Relaxed crystal structures

LiMgVO4 (Cmcm), relaxed in PBE:
{"group": "Cmcm", "cell": {"a": 5.69, "b": 8.663, "c": 6.287}, "sites": [["Li", "4c", 0, 0.3379, 0.25], ["Mg", "4a", 0, 0, 0], ["V", "4c", 0, 0.6455, 0.25], ["O", "8f", 0, 0.2415, 0.5306], ["O", "8g", 0.2444, 0.5207, 0.25]]}

LiVMoO6 (Cm), relaxed in PBE:
{"group": "Cm", "cell": {"a": 9.487, "b": 3.651, "c": 6.826, "beta": 110.64}, "sites": [["Li", "2a", 0, 0, 0], ["V", "2a", 0.2182, 0, 0.6947], ["Mo", "2a", 0.8357, 0, 0.3818], ["O", "2a", 0.0558, 0, 0.7379], ["O", "2a", 0.9918, 0, 0.3046], ["O", "2a", 0.355, 0, 0.9212], ["O", "2a", 0.6855, 0, 0.1517], ["O", "2a", 0.3357, 0, 0.4729], ["O", "2a", 0.7248, 0, 0.6059]]}

LiVO3 (C2/c), relaxed in PBE:
{"group": "C2/c", "cell": {"a": 10.341, "b": 8.648, "c": 5.895, "beta": 111.18}, "sites": [["Li", "4e", 0, 0.9149, 0.25], ["Li", "4e", 0, 0.2675, 0.25], ["V", "8f", 0.2889, 0.0933, 0.2742], ["O", "8f", 0.1161, 0.1084, 0.1692], ["O", "8f", 0.3584, 0.2652, 0.2893], ["O", "8f", 0.3524, 0.9705, 0.0863]]}

LiVMoO6 (Immm), relaxed in PBE:
{"group": "Immm", "cell": {"a": 9.921, "b": 10.298, "c": 10.354}, "sites": [["Li", "4e", 0.2388, 0, 0], ["V", "4i", 0, 0, 0.249], ["Mo", "4h", 0, 0.2475, 0.5], ["O", "8l", 0, 0.1437, 0.3561], ["O", "8m", 0.1341, 0, 0.1583], ["O", "8n", 0.3594, 0.1544, 0]]}

LiVMoO6 (Ama2), relaxed in PBE:
{"group": "Ama2", "cell": {"a": 5.951, "b": 17.563, "c": 10.588}, "sites": [["Li", "4b", 0.25, 0.2434, 0.839], ["V", "4b", 0.25, 0.0551, -0.043], ["Mo", "4b", 0.25, 0.2063, 0.1598], ["O", "4a", 0, 0, -0.0576], ["O", "4b", 0.25, 0.1009, 0.1039], ["O", "4b", 0.25, 0.1205, 0.8514], ["O", "4b", 0.25, 0.2608, 0.0229], ["O", "8c", 0.0113, 0.2256, 0.2486]]}

LiVMoO6 (Ama2), relaxed in PBE:
{"group": "Ama2", "cell": {"a": 5.94, "b": 23.689, "c": 9.454}, "sites": [["Li", "4b", 0.25, 0.2692, 0.6593], ["V", "4b", 0.25, 0.0365, 0.016], ["Mo", "4b", 0.25, 0.1845, 0.9764], ["O", "4a", 0, 0, -0.0373], ["O", "4b", 0.25, 0.1052, 0.9411], ["O", "4b", 0.25, 0.042, 0.1831], ["O", "4b", 0.25, 0.2202, 0.8154], ["O", "8c", 0.0118, 0.2032, 0.0726]]}

LiVMoO6 (Cc), relaxed in PBE:
{"group": "Cc", "cell": {"a": 13.909, "b": 11.372, "c": 11.12, "beta": 123.87}, "sites": [["Li", "4a", 0.0273, 0.9841, 0.9068], ["V", "4a", 0.0992, 0.8493, 0.2108], ["Mo", "4a", 0.8986, 0.7267, 0.8852], ["O", "4a", 0.0976, 0.9541, 0.1089], ["O", "4a", 0.9931, 0.7397, 0.0855], ["O", "4a", 0.9221, 0.8509, 0.8142], ["O", "4a", 0.0619, 0.9024, 0.3161], ["O", "4a", 0.2441, 0.7837, 0.32], ["O", "4a", 0.9382, 0.6065, 0.8318]]}

LiNbMoO6 (P-421m), relaxed in PBE:
{"group": "P-42_1m", "cell": {"a": 4.716, "c": 9.351}, "sites": [["Li", "2c", 0, 0.5, 0.416], ["Nb", "2c", 0, 0.5, 0.0881], ["Mo", "2c", 0, 0.5, 0.728], ["O", "4e", 0.3003, 0.8003, 0.3921], ["O", "4e", 0.285, 0.785, 0.7722], ["O", "4e", 0.3025, 0.8025, 0.0788]]}

Li2Mo4O13 (C2), relaxed in PBE:
{"group": "I2", "cell": {"a": 25.242, "b": 8.228, "c": 6.011, "beta": 90.5}, "sites": [["Li", "4c", 0.292, 0.711, 0.0013], ["Mo", "4c", 0.0679, 0.723, 0.1278], ["Mo", "4c", 0.1814, -0.0088, -0.0058], ["O", "2a", 0, -0.2461, 0], ["O", "4c", 0.1165, 0.8727, 0.0137], ["O", "4c", 0.0649, -0.2545, 0.4086], ["O", "4c", 0.0896, 0.531, 0.0785], ["O", "4c", 0.2343, 0.8555, -0.0152], ["O", "4c", 0.1889, 0.1152, 0.2264], ["O", "4c", 0.1813, 0.1106, 0.7555]]}

LiAlSi2O6 (P1), relaxed in PBE:
{"group": "P1", "cell": {"a": 8.713, "b": 5.051, "c": 7.702, "alpha": 89.86, "beta": 113.9, "gamma": 90.19}, "sites": [["Li", "1a", 0.295, 0.365, 0.1], ["Li", "1a", 0.7344, 0.8616, 0.9491], ["Al", "1a", 0.1259, 0.8565, 0.1411], ["Al", "1a", 0.6454, 0.3718, 0.1177], ["Si", "1a", 0.915, 0.3565, 0.9497], ["Si", "1a", 0.4066, 0.8725, 0.9804], ["Si", "1a", 0.1376, 0.8218, 0.5626], ["Si", "1a", 0.9203, 0.3252, 0.5481], ["O", "1a", 0.2894, 0.7369, 0.0786], ["O", "1a", 0.763, 0.2309, 0.9982], ["O", "1a", 0.0906, 0.1938, 0.0661], ["O", "1a", 0.94, 0.671, 1.0091], ["O", "1a", 0.1856, 0.8191, 0.382], ["O", "1a", 0.8568, 0.3233, 0.7219], ["O", "1a", 0.0807, 0.5276, 0.6055], ["O", "1a", 0.9838, 1.0267, 0.5308], ["O", "1a", 0.3024, 0.9096, 0.752], ["O", "1a", 0.7661, 0.4098, 0.3565], ["O", "1a", 0.4668, 0.1676, 0.0725], ["O", "1a", 0.5711, 0.6881, 1.0158]]}

LiVWO6 (Ama2), relaxed in PBE:
{"group": "Ama2", "cell": {"a": 5.95, "b": 23.963, "c": 9.332}, "sites": [["Li", "4b", 0.25, 0.2688, 0.6593], ["V", "4b", 0.25, 0.0356, 0.0154], ["W", "4b", 0.25, 0.1828, 0.9773], ["O", "4a", 0, 0, 0.9599], ["O", "4b", 0.25, 0.1043, 0.9435], ["O", "4b", 0.25, 0.0394, 0.1848], ["O", "4b", 0.25, 0.2183, 0.8123], ["O", "8c", 0.0104, 0.2022, 0.0753]]}
